Relaxed structures: In0.25Ga0.75As/In0.6875Al0.25Ga0.0625As on In0.25Ga0.75As(001)

Each layer is strained to the substrate's lattice, and an alloy is one quasirandom cell.

Bulk In0.6875Al0.25Ga0.0625As, strained in its (001) plane (4 Al, 16 As, 1 Ga and 11 In atoms), relaxed in r2SCAN+rVV10:
32
Lattice="8.1459 0 0 0 8.1459 0 0 0 12.2952" pbc="T T T"
In 0.027 0.014 0.797
Al 4.055 0.012 0.805
In 0.027 4.06 0.794
Ga 4.055 4.057 0.802
As 6.009 4.073 2.241
As 6.006 8.144 2.24
As 2.151 0.1 2.335
As 2.147 3.977 2.335
Al 2.111 2.036 3.842
In 6.039 2.035 3.846
In 2.111 6.11 3.839
In 6.027 6.109 3.843
As 0.099 2.039 5.229
As 8.141 6.11 5.324
As 3.973 2.036 5.464
As 4.069 6.11 5.56
In 0.013 0.026 6.887
Al 4.058 0.019 6.895
In 0.013 4.049 6.886
Al 4.058 4.054 6.893
As 2.145 0.002 8.385
As 6.001 0.012 8.364
As 2.144 4.071 8.383
As 6.001 4.061 8.363
In 2.112 2.038 9.991
In 6.033 2.038 9.99
In 2.107 6.108 9.991
In 6.03 6.108 9.99
As 0.002 2.036 11.476
As 0.005 6.11 11.497
As 4.071 2.032 11.707
As 4.055 6.109 11.728

A superlattice of the two layers (6 Al, 48 As, 19 Ga and 23 In atoms), relaxed in r2SCAN:
96
Lattice="8.1459 0 0 0 8.1459 0 0 0 35.7275" pbc="T T T"
Ga 4.097 0.029 0.722
In 8.116 0.033 0.65
Ga 4.089 4.05 0.713
Ga 8.121 4.047 0.657
As 2.017 4.066 2.013
As 2.113 0.008 2.095
As 6.116 4.039 2.149
As 6.033 0.032 2.231
In 2.038 2.059 3.648
Ga 6.095 2.052 3.647
In 2.038 6.088 3.629
Ga 6.095 6.093 3.564
As 4.161 2.046 5.149
As 8.047 2.036 5.135
As 4.189 6.096 5.092
As 8.02 6.107 5.079
Ga 4.124 4.093 6.495
Ga 8.086 4.093 6.495
Ga 4.125 8.122 6.498
Ga 8.088 8.123 6.496
As 2.041 4.16 7.799
As 2.032 8.052 7.821
As 6.095 4.074 7.939
As 6.11 8.144 7.96
In 2.048 2.045 9.326
Ga 6.097 2.051 9.332
Ga 2.048 6.09 9.304
Ga 6.101 6.095 9.325
As 8.135 6.026 10.684
As 4.089 6.109 10.735
As 4.183 2.031 10.832
As 8.036 2.124 10.783
Ga 4.122 4.096 12.17
Ga 8.081 4.102 12.204
Ga 4.136 8.118 12.182
In 8.083 8.118 12.235
As 2.047 4.079 13.463
As 2.157 8.14 13.562
As 6.076 4.107 13.693
As 5.986 8.115 13.792
In 2.095 2.066 15.094
Ga 6.048 2.061 15.115
In 2.095 6.08 15.111
Ga 6.044 6.086 15.195
As 8.056 2.039 16.488
As 8.078 6.106 16.543
As 4.161 2.055 16.69
As 4.131 6.09 16.748
Al 4.092 0.023 18.093
In 8.144 0.022 18.119
Ga 4.096 4.05 18.125
In 0.001 4.051 18.123
As 5.998 0.004 19.579
As 2.162 0.108 19.602
As 2.154 3.97 19.618
As 6.013 4.069 19.598
Al 2.116 2.034 21.132
In 2.115 6.114 21.116
In 6.04 2.031 21.186
In 6.026 6.114 21.174
As 0.115 2.036 22.535
As 0.011 6.112 22.624
As 3.961 2.035 22.774
As 4.054 6.111 22.865
In 0.022 0.024 24.19
Al 4.056 0.019 24.197
In 0.021 4.051 24.189
Al 4.055 4.055 24.196
As 2.149 0.002 25.687
As 6.003 0.013 25.657
As 2.149 4.071 25.69
As 6.002 4.061 25.661
In 2.115 2.034 27.29
In 6.031 2.035 27.29
In 2.11 6.111 27.289
In 6.028 6.112 27.288
As 0.005 2.034 28.767
As 0.008 6.114 28.786
As 4.067 2.022 29.011
As 4.053 6.122 29.029
In 0.037 0.014 30.384
Al 4.049 0.012 30.426
In 0.04 4.062 30.37
Ga 4.052 4.06 30.378
As 6.014 4.073 31.79
As 6.025 8.144 31.832
As 2.153 3.981 31.919
As 2.134 0.097 31.962
Al 2.097 2.059 33.445
In 6.06 2.055 33.406
In 6.051 6.089 33.405
In 2.095 6.093 33.457
As 0.081 2.141 34.844
As 4.005 2.037 35.009
As 8.12 6.011 34.951
As 4.103 6.115 35.115
